Relaxed structures: amorphous SiO2/HfO2 with an oxide layer of 50% Ge and 50% V

Each slab has the added oxide between SiO2 below and HfO2 above. Learned potentials melted, quenched and relaxed it. DFT then relaxed only its middle, for up to 12 steps.

A slab (Ge4Hf24O114Si24V4), relaxed in r2SCAN:
170
Lattice="10.5 0 0 0 10.5 0 0 0 30" pbc="T T F"
O 8.882 0.385 5.157
O 0.942 1.291 5.25
O 3.593 0.827 5.384
O 0.524 9.231 5.38
O 6.196 0.616 5.469
O 0.556 6.672 5.611
Si 10.387 0.167 5.737
O 2.601 3.229 5.892
Si 7.65 1.052 6.003
Si 2.325 1.642 5.993
O 7.774 2.646 5.95
O 9.667 4.363 6.108
O 2.803 8.039 6.116
Si 1.197 8.036 6.232
O 5.389 7.23 6.299
Si 4.857 0.524 6.368
O 7.023 5.058 6.373
Si 8.195 3.984 6.729
O 4.294 5.002 6.704
Si 0.125 5.529 6.678
Si 5.708 5.776 6.961
Si 4.173 8.086 6.977
Si 2.924 4.26 7.107
O 4.696 9.592 7.069
O 10.269 0.291 7.347
O 1.544 5.079 7.338
O 7.701 0.554 7.555
O 2.305 1.253 7.596
O 4.858 1.587 7.626
O 9.619 6.216 7.772
O 0.794 8.129 7.83
O 8.339 3.732 8.326
O 8.791 8.791 8.252
Si 8.999 10.402 8.257
Si 3.509 1.893 8.503
O 3.242 3.494 8.512
O 5.988 5.991 8.548
O 3.883 7.493 8.47
Si 9.894 7.629 8.508
Si 5.001 6.898 9.483
O 9.26 0.372 9.78
Si 8.793 3.61 9.85
O 3.67 1.288 9.971
O 10.414 3.331 9.966
O 9.955 7.497 10.123
O 5.764 8.182 10.07
O 7.905 2.431 10.525
O 4.314 5.999 10.629
O 8.479 4.946 10.723
Si 8.264 0.921 10.945
O 6.962 10.457 10.932
O 1.955 4.789 11.058
Si 0.921 3.531 11.242
Si 6.466 8.951 11.29
Si 3.458 1.98 11.424
O 4.182 3.437 11.436
O 1.845 2.232 11.521
Si 3.522 4.916 11.505
Si 9.353 7.842 11.593
O 7.743 8.036 11.668
O 10.023 9.165 12.181
Ge 9.134 5.011 12.35
O 8.927 1.047 12.431
O 4.159 1.036 12.514
O 10.426 3.849 12.501
O 5.37 9.115 12.467
O 9.728 6.617 12.59
O 3.603 5.398 13.078
Si 4.772 10.314 13.383
Ge 9.92 10.451 13.357
O 1.112 0.378 13.518
O 7.845 4.684 13.455
O 2.332 3.249 14.16
O 1.185 8.396 14.183
O 3.507 9.715 14.206
O 5.996 0.329 14.328
V 2.685 4.754 14.444
O 1.189 5.682 14.468
Si 1.927 9.826 14.453
O 5.925 3.452 15.04
O 9.294 10.258 15.017
V 7.263 4.501 15.09
Si 0.866 7.132 15.141
Ge 7.18 10.313 15.587
O 7.358 8.629 15.686
O 7.596 1.603 15.832
O 6.917 5.979 15.783
O 9.91 7.098 15.762
O 4.072 1.66 16
O 1.631 10.288 15.994
O 8.547 3.902 16.066
O 3.297 4.93 16.124
Ge 5.767 2.006 16.235
O 2.071 7.41 16.262
O 10.441 1.958 16.547
Hf 8.238 7.251 16.873
O 6.103 0.162 17.026
V 8.959 2.445 17.087
Hf 10.246 10.239 17.061
V 2.97 6.272 17.211
Hf 2.768 1.032 17.344
O 5.965 2.999 17.646
O 4.417 6.854 17.792
O 9.463 8.64 17.939
O 8.744 0.787 18.037
O 8.404 5.89 18.317
O 3.797 10.283 18.273
O 1.109 0.221 18.416
O 1.897 5.909 18.436
O 2.944 2.751 18.546
O 6.933 8.181 18.506
O 9.166 3.22 18.588
Hf 5.656 10.008 18.962
Hf 4.916 3.092 19.291
Hf 5.676 6.8 19.478
O 5.702 4.849 19.575
O 5.628 1.311 19.744
Hf 8.873 4.934 20.011
Hf 8.676 8.344 19.954
Hf 8.838 1.325 20.141
O 4.756 8.471 20.098
O 1.856 8.311 20.179
Hf 1.811 3.055 20.323
O 0.359 4.505 20.328
O 9.996 6.822 20.296
Hf 1.457 6.378 20.41
O 9.902 9.904 20.367
O 7.366 10.035 20.428
Hf 1.386 10.217 20.421
O 0.247 1.754 20.485
O 3.048 4.758 20.457
O 2.843 1.253 20.61
O 7.424 6.674 20.579
O 7.79 3.083 20.653
O 5.006 3.083 21.61
O 5.032 6.544 21.643
O 4.997 10.113 21.925
O 8.475 1.207 22.187
O 8.509 4.95 22.159
O 2.553 6.581 22.235
Hf 4.11 8.359 22.233
O 8.472 8.357 22.171
Hf 4.055 1.314 22.278
O 2.55 3.118 22.295
Hf 4.053 4.83 22.275
O 2.514 9.935 22.268
Hf 6.986 3.077 22.554
Hf 6.986 6.58 22.554
Hf 6.986 10.078 22.557
O 6.096 1.328 23.179
O 0.071 3.068 23.211
O 6.098 4.828 23.172
O 0.07 6.574 23.213
O 6.095 8.328 23.181
O 0.07 10.072 23.222
Hf 9.508 1.326 23.927
Hf 9.51 4.826 23.914
Hf 9.508 8.326 23.923
O 3.148 1.324 24.1
Hf 1.822 3.073 24.147
O 3.15 4.828 24.099
Hf 1.823 6.575 24.149
O 3.152 8.326 24.11
Hf 1.823 10.072 24.152
O 8.294 3.076 24.273
O 8.292 6.57 24.269
O 8.291 10.072 24.28
O 0.782 1.326 24.996
O 0.783 4.821 24.987
O 0.781 8.32 24.994

A slab (Ge4Hf24O114Si24V4), relaxed in r2SCAN:
170
Lattice="10.5 0 0 0 10.5 0 0 0 30" pbc="T T F"
O 8.595 2.858 5.428
O 0.786 3.398 5.604
O 10.207 0.818 5.692
O 5.875 2.416 5.749
O 2.65 5.409 5.766
O 3.262 2.797 5.902
Si 10.053 2.413 6.03
O 3.583 8.041 5.976
O 1.741 9.798 5.968
O 4.184 0.282 6.188
Si 7.246 3.088 6.329
Si 2.167 3.931 6.307
Si 4.482 1.883 6.433
O 9.866 8.601 6.386
O 5.073 6.066 6.54
Si 0.245 10.005 6.502
O 7.181 4.684 6.611
Si 3.532 6.531 6.58
O 7.477 7.368 6.577
Si 3.209 9.513 6.563
Si 6.567 6.095 7.114
Si 8.673 8.107 7.41
O 10.048 2.59 7.64
O 7.49 2.323 7.738
O 2.063 4.099 7.941
O 4.572 2.184 8.022
O 2.935 6.519 8.1
O 0.291 10.341 8.092
O 3.147 9.309 8.166
O 8.343 9.506 8.205
Si 8.811 2.454 8.66
O 6.499 6.269 8.735
O 8.938 7.068 8.679
Si 2.335 5.307 9.012
Si 9.527 10.202 9.102
O 5.14 0.07 9.381
Si 5.022 1.691 9.441
O 9.013 1.14 9.58
Si 3.884 9.561 9.608
O 8.928 3.687 9.665
Si 7.698 6.702 9.716
O 1.021 5.783 9.856
O 4.418 8.145 10.128
O 6.385 2.196 10.157
O 3.453 4.949 10.174
O 3.759 2.197 10.323
O 9.854 9.254 10.336
O 6.963 7.861 10.557
O 7.989 5.645 10.887
O 3.13 10.185 10.941
Si 8.725 4.237 11.166
Si 5.5 7.799 11.278
Si 0.715 5.921 11.465
Ge 3.64 1.211 11.737
Si 6.744 1.921 11.727
O 10.154 4.702 11.839
Si 3.65 5.333 11.757
O 4.867 6.431 11.911
O 0.118 7.371 11.902
Si 9.938 8.847 11.89
O 7.805 3.165 12.018
O 7.497 0.531 12.074
O 2.153 5.813 12.226
O 5.773 8.936 12.42
O 5.261 1.629 12.462
O 8.502 8.713 12.623
O 0.207 10.103 12.561
O 2.283 1.667 12.68
O 4.046 4.098 12.751
Si 7.187 9.639 12.872
Ge 1.075 0.723 13.528
O 0.241 2.131 14.168
Ge 4.586 3.567 14.332
O 6.356 3.777 14.398
O 7.051 9.865 14.467
O 2.042 10.122 14.466
O 4.104 2.051 15.025
O 0.986 4.839 15.069
O 9.567 0.064 15.42
V 0.071 3.317 15.445
O 2.282 7.361 15.358
O 4.14 4.801 15.538
O 8.883 3.56 15.755
V 2.466 9.13 15.805
V 8.255 9.714 15.781
V 7.075 3.793 16.003
Si 1.515 6.08 16.003
O 8.764 8.02 16.052
O 3.903 9.873 16.343
O 6.82 5.261 16.704
O 6.12 2.64 16.778
O 0.728 2.74 16.797
O 1.354 9.45 16.942
Hf 4.291 1.367 16.962
O 0.31 6.495 16.959
Si 3.803 4.605 17.11
O 7.526 10.29 17.205
O 2.451 5.523 17.255
O 3.318 3.097 17.446
Ge 9.283 7.244 17.539
O 4.769 5.101 18.294
O 8.746 5.69 18.282
O 2.8 0.849 18.484
O 5.373 0.732 18.584
O 7.863 7.963 18.556
O 0.228 0.88 18.764
O 5.359 7.981 18.773
O 10.386 8.052 18.773
Hf 6.654 6.194 18.851
O 2.485 7.937 18.886
Hf 1.461 2.572 18.988
Hf 6.595 9.614 18.962
O 0.491 4.352 19.061
Hf 1.515 9.726 19.113
Hf 1.362 6.211 19.17
O 6.835 4.442 19.67
O 8.6 2.697 20.039
O 3.186 2.874 20.062
Hf 8.973 4.64 20.15
O 2.984 5.889 20.248
O 8.196 9.912 20.197
Hf 4.202 0.986 20.299
Hf 4.701 4.318 20.32
Hf 4.012 7.845 20.293
Hf 9.504 1.047 20.36
Hf 9.179 8.064 20.44
O 2.999 9.774 20.508
O 8.021 6.445 20.622
O 0.121 6.341 20.747
O 5.423 6.285 20.734
O 5.527 9.722 20.743
O 0.61 2.352 20.808
O 0.265 9.626 20.783
O 5.509 2.533 20.857
O 4.365 0.931 22.433
O 9.616 0.937 22.427
O 4.362 4.435 22.431
O 9.61 4.436 22.428
O 4.364 7.935 22.434
O 9.613 7.928 22.431
O 1.641 0.93 22.629
O 6.893 0.931 22.62
O 1.639 4.431 22.633
O 6.889 4.431 22.621
O 1.641 7.925 22.632
O 6.891 7.932 22.622
Hf 0.527 2.68 22.915
Hf 5.775 2.68 22.912
Hf 0.525 6.178 22.921
Hf 5.775 6.181 22.911
Hf 0.528 9.678 22.914
Hf 5.774 9.681 22.915
Hf 3.112 0.928 24.018
Hf 8.362 0.931 24.01
Hf 3.113 4.429 24.019
Hf 8.359 4.43 24.012
Hf 3.112 7.927 24.021
Hf 8.36 7.93 24.013
O 1.964 2.679 24.445
O 4.405 2.68 24.384
O 7.212 2.681 24.438
O 9.653 2.683 24.383
O 4.408 6.181 24.387
O 7.213 6.181 24.436
O 9.654 6.18 24.392
O 1.964 9.677 24.444
O 4.406 9.683 24.39
O 7.214 9.681 24.439
O 9.654 9.684 24.381
O 1.966 6.178 24.451

A slab (Ge4Hf24O114Si24V4), relaxed in r2SCAN:
170
Lattice="10.5 0 0 0 10.5 0 0 0 30" pbc="T T F"
O 2.804 2.815 5.508
O 8.186 3.61 5.489
O 4.209 0.537 5.718
O 5.684 2.677 5.655
O 9.304 6.249 5.745
O 0.268 4.088 5.829
O 7.726 0.898 5.873
O 0.856 7.983 5.93
Si 4.201 2.12 6.081
Si 7.235 2.443 6.163
Si 9.264 4.665 6.162
O 3.549 8.567 6.238
O 8.827 8.846 6.172
O 6.186 9.282 6.151
Si 1.425 3.113 6.399
Si 9.853 7.605 6.481
Si 4.667 9.713 6.539
Si 7.643 9.903 6.564
O 0.707 1.694 6.793
Si 2.077 8.446 6.914
O 1.689 9.894 7.518
O 4.124 2.274 7.686
O 8.797 4.752 7.717
O 7.365 2.613 7.786
O 1.978 3.761 7.784
Si 0.971 0.713 8.076
O 2.145 7.383 8.146
O 10.065 7.369 8.108
O 4.688 10.034 8.128
O 7.71 10.076 8.175
Si 2.926 2.761 8.653
Si 7.881 3.848 8.703
O 10.11 0.345 8.839
O 1.993 1.491 9.083
Si 0.854 7.152 9.111
O 6.556 4.533 9.318
Si 8.712 10.291 9.418
Si 4.807 10.063 9.739
O 3.573 3.604 9.818
O 8.859 3.485 9.942
O 0.944 5.737 9.893
O 8.68 8.83 10.139
O 6.155 9.343 10.194
O 4.879 1.104 10.281
O 6.883 6.867 10.253
O 0.784 8.299 10.263
O 8.214 0.802 10.579
Si 6.435 5.396 10.689
Si 7.254 8.333 10.734
O 3.689 9.298 10.67
O 4.905 5.38 11.214
Si 3.82 4.176 11.286
Si 8.851 3.904 11.516
Si 1.072 5.407 11.495
O 7.517 4.813 11.758
Si 4.925 1.498 11.87
O 2.368 4.53 11.863
O 10.205 4.669 11.928
Si 0.809 8.258 11.887
Si 7.99 1.171 12.143
O 4.496 3.018 12.176
O 1.317 6.782 12.294
O 7.316 8.403 12.344
Si 3.361 9.565 12.257
O 6.412 1.294 12.438
O 8.742 2.569 12.406
O 1.757 9.443 12.418
O 3.86 0.555 12.617
O 9.91 8.417 12.623
O 8.558 0.064 13.178
Si 8.544 8.949 13.231
O 4.022 8.574 13.373
O 6.14 6.824 14.266
O 6.004 3.74 14.715
O 3.526 5.178 14.711
O 8.369 8.326 14.735
O 3.416 2.397 15.093
O 8.296 5.45 15.11
Ge 3.522 8.615 15.062
O 8.486 2.543 15.235
V 4.351 3.836 15.265
V 7.182 6.819 15.442
O 2.221 7.507 15.399
O 3.267 10.271 15.442
Ge 7.525 3.96 15.598
O 9.259 0.035 15.897
Ge 2.917 1.211 16.317
O 4.549 7.845 16.292
Ge 8.218 1.37 16.488
V 9.008 8.933 16.476
Hf 3.1 6.165 16.556
O 10.329 7.976 16.633
O 1.242 1.391 16.691
O 6.618 0.83 16.849
O 1.499 4.638 16.807
O 6.342 6.075 16.766
O 4.358 4.242 16.909
O 7.465 8.255 16.968
O 7.274 3.752 17.306
O 3.776 1.562 17.794
O 9.018 1.625 18.018
O 1.926 6.642 18.214
Hf 5.673 7.961 18.159
V 0.824 4.697 18.321
O 4.375 6.293 18.328
O 9.477 9.576 18.327
Hf 0.511 0.935 18.444
O 4.367 9.598 18.377
Hf 5.913 4.724 18.516
O 9.999 6 18.522
O 1.548 9.667 18.466
Hf 5.656 0.796 18.619
O 0.132 3.17 18.594
Hf 0.457 7.99 18.77
O 5.35 2.817 19.022
O 6.822 6.609 19.247
O 6.703 9.429 19.164
O 2.184 4.415 19.473
O 2.004 1.278 19.792
Hf 8.718 2.751 19.85
O 7.295 1.234 19.934
Hf 3.507 2.72 19.856
O 7.425 4.282 19.855
Hf 3.061 9.746 19.905
Hf 8.562 6.016 20.014
Hf 3.174 6.363 19.982
Hf 8.364 9.972 20.007
O 1.833 7.984 20.313
O 9.497 7.969 20.334
O 4.442 0.859 20.423
O 9.84 0.96 20.384
O 4.482 4.657 20.406
O 4.439 7.969 20.359
O 9.801 4.448 20.541
O 3.331 2.726 22.064
O 8.582 2.734 22.067
O 3.336 6.232 22.063
O 8.584 6.23 22.069
O 3.334 9.737 22.067
O 8.585 9.731 22.068
O 0.61 2.732 22.263
O 5.86 2.729 22.261
O 0.612 6.23 22.257
O 5.862 6.232 22.264
O 0.612 9.731 22.265
O 5.864 9.731 22.258
Hf 4.749 4.48 22.547
Hf 4.75 7.982 22.549
Hf 4.745 0.98 22.551
Hf 9.998 0.98 22.551
Hf 9.996 4.481 22.552
Hf 9.998 7.98 22.552
Hf 2.084 6.229 23.646
Hf 2.083 2.729 23.651
Hf 7.33 2.73 23.651
Hf 7.334 6.23 23.654
Hf 2.084 9.73 23.653
Hf 7.333 9.73 23.651
O 3.377 0.982 24.027
O 8.625 0.983 24.022
O 3.378 4.48 24.017
O 8.627 4.482 24.026
O 3.378 7.982 24.019
O 8.628 7.98 24.024
O 0.935 0.981 24.079
O 6.184 0.98 24.077
O 0.937 4.483 24.076
O 6.186 4.48 24.076
O 0.937 7.978 24.077
O 6.187 7.984 24.079

A slab (Ge4Hf24O114Si24V4), relaxed in r2SCAN:
170
Lattice="10.5 0 0 0 10.5 0 0 0 29" pbc="T T F"
O 7.322 1.73 5.025
O 6.641 9.567 5.105
O 9.236 10.458 5.134
O 0.609 8.67 5.25
O 7.77 4.581 5.343
O 7.495 7.1 5.291
O 1.306 0.767 5.493
Si 7.697 0.242 5.577
O 10.034 6.24 5.556
O 4.83 7.526 5.692
O 2.22 6.694 5.75
Si 6.352 8.117 5.837
Si 0.179 10.134 5.788
Si 7.357 3.101 5.931
Si 8.454 5.959 5.933
O 3.028 2.708 5.964
O 4.219 4.967 6.053
Si 0.727 7.261 6.051
Si 3.73 6.478 6.317
O 5.844 3.1 6.549
Si 1.938 1.7 6.665
Si 4.263 3.494 6.72
O 8.655 2.882 6.86
O 7.672 0.173 7.211
O 6.643 8.289 7.42
O 0.143 10.117 7.418
O 0.671 2.4 7.466
O 8.443 6.073 7.566
O 0.541 7.594 7.651
O 2.887 0.908 7.752
O 3.634 6.554 7.915
Si 9.725 2.888 8.047
Si 7.491 9.409 8.22
O 3.903 3.24 8.312
Si 0.024 8.908 8.499
O 10.012 4.357 8.682
O 8.935 8.832 8.742
Si 9.072 5.666 8.998
Si 3.078 1.962 9.051
O 9.209 1.988 9.274
O 3.655 8.724 9.307
Si 3.799 7.117 9.39
O 6.739 9.572 9.649
O 1.113 9.351 9.667
O 10.129 6.639 9.759
O 2.01 2.888 9.87
O 5.263 6.706 9.943
O 7.772 5.619 9.976
O 3.24 0.727 10.13
Si 2.672 9.688 10.157
O 2.619 6.468 10.306
O 6.184 1.357 10.379
O 5.653 4.204 10.549
Si 6.303 5.694 10.64
Ge 0.968 6.314 10.827
Si 6.956 0.023 10.935
Si 9.114 1.896 10.898
O 8.53 0.405 11.147
Ge 6.293 2.798 11.333
Si 1.345 3.179 11.319
O 0.808 4.708 11.449
O 0.078 2.18 11.521
O 8.041 2.992 11.515
O 2.874 9.247 11.693
O 0.626 7.566 11.96
O 6.385 6.086 12.225
O 6.409 9.993 12.366
O 2.419 2.951 12.501
O 5.178 2.347 12.583
O 4.243 7.375 13.069
Si 3.368 8.753 13.137
Ge 3.888 3.168 13.399
Si 5.297 6.217 13.417
Si 0.589 7.954 13.515
O 4.492 4.821 13.702
O 8.618 1.365 13.807
O 9.953 9.102 13.775
O 4.282 9.852 13.857
Si 5.901 10.006 13.93
O 9.743 3.866 13.961
O 2.032 8.508 14.002
O 0.304 6.581 14.305
O 6.944 3.499 14.355
V 8.482 2.769 14.565
O 6.575 8.746 14.71
O 6.182 0.766 14.873
V 0.247 4.949 14.913
O 6.079 6.289 14.875
O 3.721 2.57 14.99
O 1.681 4.13 15.148
O 0.487 0.946 15.199
V 9.96 10.033 15.298
Hf 5.826 4.313 15.881
Hf 1.908 2.136 15.954
Ge 6.689 7.588 16.029
O 8.468 2.395 16.319
O 0.246 8.992 16.253
O 8.509 10.215 16.321
O 10.05 5.037 16.376
Hf 6.728 1.091 16.727
O 4.274 5.288 16.736
O 8.306 7.498 16.686
O 7.23 5.011 16.938
O 5.574 2.738 17.121
O 2.939 1.078 17.16
O 5.702 7.609 17.455
O 0.894 2.8 17.555
O 5.393 0.297 17.962
Hf 8.826 5.641 17.997
Hf 9.315 8.966 18.03
Hf 9.504 2.065 18.148
O 10.438 0.211 18.175
V 3.764 5.506 18.329
O 2.488 6.549 18.311
O 10.237 7.195 18.261
Hf 4.09 1.964 18.503
O 7.758 1.208 18.604
O 3.111 3.937 18.736
O 9.515 3.934 18.821
O 7.611 9.037 19.069
Hf 6.255 7.416 19.432
O 7.818 6.278 19.507
O 2.351 9.017 19.531
Hf 1.123 3.57 19.6
O 4.858 5.863 19.647
Hf 1.309 0.131 19.711
Hf 6.411 0.123 19.734
O 2.461 1.785 19.748
Hf 1.168 7.399 19.687
O 5.214 1.753 20.127
O 10.408 1.94 20.1
O 0.648 5.446 20.124
O 10.327 8.989 20.091
O 5.251 9.016 20.181
O 1.133 0.207 21.79
O 6.382 0.207 21.779
O 1.132 3.705 21.786
O 6.38 3.71 21.779
O 1.133 7.21 21.785
O 6.381 7.206 21.777
O 3.854 0.21 21.972
O 9.107 0.208 21.98
O 3.851 3.708 21.971
O 9.106 3.709 21.979
O 3.855 7.208 21.979
O 9.104 7.211 21.974
Hf 4.971 1.96 22.259
Hf 10.223 1.959 22.271
Hf 4.968 5.457 22.261
Hf 10.218 5.461 22.265
Hf 4.971 8.96 22.259
Hf 10.223 8.958 22.27
Hf 2.389 0.207 23.371
Hf 7.635 0.206 23.365
Hf 2.385 3.706 23.369
Hf 7.632 3.708 23.366
Hf 2.385 7.208 23.37
Hf 7.632 7.207 23.364
O 1.09 1.959 23.747
O 6.338 1.96 23.733
O 1.087 5.462 23.737
O 6.334 5.458 23.736
O 1.093 8.957 23.745
O 6.339 8.959 23.733
O 3.534 1.958 23.788
O 8.779 1.958 23.792
O 3.529 5.454 23.79
O 8.777 5.46 23.789
O 3.535 8.961 23.788
O 8.781 8.956 23.792

A slab (Ge4Hf24O114Si24V4), relaxed in r2SCAN:
170
Lattice="10.5 0 0 0 10.5 0 0 0 30" pbc="T T F"
O 2.17 0.05 5.506
O 4.675 0.869 5.531
O 9.89 1.242 5.465
O 7.197 1.579 5.708
O 4.207 8.718 5.867
O 5.341 3.475 5.986
Si 3.661 10.243 6.136
Si 0.76 0.581 6.159
O 4.379 6.017 6.245
Si 5.706 1.906 6.251
O 2.787 3.875 6.348
Si 8.631 1.666 6.458
Si 4.265 4.461 6.7
Si 4.683 7.5 6.858
O 0.191 9.733 6.865
O 8.65 3.185 7.048
O 0.354 4.46 7.016
O 1.183 1.843 7.084
O 6.298 7.531 7.12
Si 1.56 3.396 7.295
O 8.454 5.859 7.422
O 8.646 0.603 7.701
Si 9.352 4.511 7.651
O 3.704 10.429 7.761
O 5.608 1.663 7.868
Si 7.62 7.162 8.007
O 8.622 8.437 8.004
Si 9.533 9.768 8.008
O 3.813 7.754 8.214
O 4.452 4.374 8.324
Si 4.726 0.668 8.791
O 2.054 3.38 8.84
O 9.582 4.357 9.247
Si 3.193 4.4 9.373
O 2.529 5.874 9.401
O 10.387 10.034 9.374
O 7.106 6.792 9.491
O 5.722 10.05 9.528
Si 3.317 7.261 9.672
O 7.532 1.355 9.858
O 3.993 1.377 10.042
O 10.488 2.115 10.053
Si 7.034 10.394 10.441
Si 0.283 0.607 10.517
O 4.657 7.076 10.537
O 8.069 9.161 10.512
Si 9.783 3.461 10.566
O 2.346 8.122 10.666
O 3.756 4.094 10.828
Si 6.172 6.664 10.798
O 1.82 0.499 10.99
Si 7.288 2.03 11.333
O 6.18 5.149 11.289
Si 3.29 0.945 11.45
O 8.487 3.091 11.51
O 0.186 4.395 11.518
O 9.417 6.802 11.527
O 5.869 2.711 11.577
Si 5.078 4.091 11.742
O 9.848 0.368 11.81
Ge 8.345 8.127 11.914
O 6.978 0.524 11.986
O 6.731 7.516 12.058
O 4.114 10.197 12.136
Si 10.375 5.749 12.333
Si 2.002 7.872 12.258
O 1.319 6.443 12.505
O 3.279 2.033 12.639
O 1.11 9.05 12.886
O 3.405 7.827 13.126
O 4.572 4.2 13.271
Ge 10.208 10.019 13.284
O 8.857 8.88 13.41
V 4.189 9.298 13.643
O 9.666 5.322 13.734
Si 3.979 2.81 13.898
O 5.794 9.034 14.23
O 5.349 2.018 14.439
O 0.019 0.687 14.475
O 3.225 9.973 14.784
O 8.206 1.823 15.036
O 2.982 3.028 15.09
Si 10.23 4.906 15.196
O 0.226 3.355 15.304
O 0.947 5.961 15.405
V 6.616 2.185 15.636
Ge 9.908 1.815 15.746
V 6.878 8.747 15.692
O 7.808 7.375 15.984
O 8.1 9.82 16.072
O 6.81 3.78 16.219
O 0.448 8.894 16.209
O 9.166 5.118 16.398
O 2.982 7.854 16.503
V 2.065 6.4 16.704
O 0.753 1.208 16.801
Hf 2.183 9.764 16.809
O 3.334 1.01 17.003
O 6.175 1.362 17.013
Hf 2.392 2.804 16.99
O 2.808 4.942 17.039
O 5.797 8.816 16.977
Hf 9.346 8.37 17.123
O 9.105 2.467 17.442
Ge 8.206 4.017 17.367
O 1.076 6.75 18.016
O 9.173 9.837 18.458
Hf 4.771 1.04 18.581
O 3.799 2.885 18.551
O 9.163 6.879 18.598
O 3.769 9.714 18.584
O 1.28 9.982 18.636
O 1.179 2.916 18.681
O 4.573 6.627 18.707
O 7.474 4.657 18.78
Hf 5.344 8.386 18.945
Hf 0.099 1.15 18.971
O 6.335 10.388 19.387
Hf 0.325 6.615 19.939
O 7.007 7.922 19.93
O 1.765 5.105 20.08
Hf 7.957 6.132 20.061
Hf 2.621 3.091 20.214
Hf 3.379 6.33 20.248
Hf 8.129 9.778 20.183
O 1.812 7.901 20.344
Hf 2.55 9.854 20.285
O 9.297 0.936 20.512
O 4.046 1.128 20.507
O 1.519 1.188 20.458
O 9.572 5.132 20.635
O 4.157 4.556 20.741
O 9.469 8.094 20.741
O 4.248 8.293 20.714
O 2.942 2.911 22.325
O 8.193 2.904 22.321
O 2.935 6.42 22.329
O 8.187 6.414 22.322
O 2.933 9.918 22.326
O 8.184 9.915 22.319
O 0.22 2.912 22.513
O 5.47 2.913 22.513
O 0.213 6.414 22.52
O 5.462 6.415 22.523
O 0.211 9.915 22.52
O 5.461 9.914 22.521
Hf 4.349 1.165 22.808
Hf 9.599 1.164 22.805
Hf 4.353 4.662 22.809
Hf 9.604 4.66 22.804
Hf 4.346 8.166 22.814
Hf 9.598 8.165 22.806
Hf 1.686 2.912 23.907
Hf 6.938 2.909 23.904
Hf 1.684 6.414 23.911
Hf 6.937 6.412 23.906
Hf 1.682 9.915 23.91
Hf 6.934 9.913 23.906
O 0.535 1.168 24.335
O 2.977 1.165 24.282
O 5.787 1.166 24.334
O 8.227 1.159 24.279
O 0.54 4.662 24.333
O 2.981 4.663 24.278
O 5.793 4.66 24.334
O 8.232 4.659 24.272
O 0.535 8.165 24.333
O 2.976 8.17 24.286
O 5.788 8.164 24.336
O 8.228 8.164 24.276
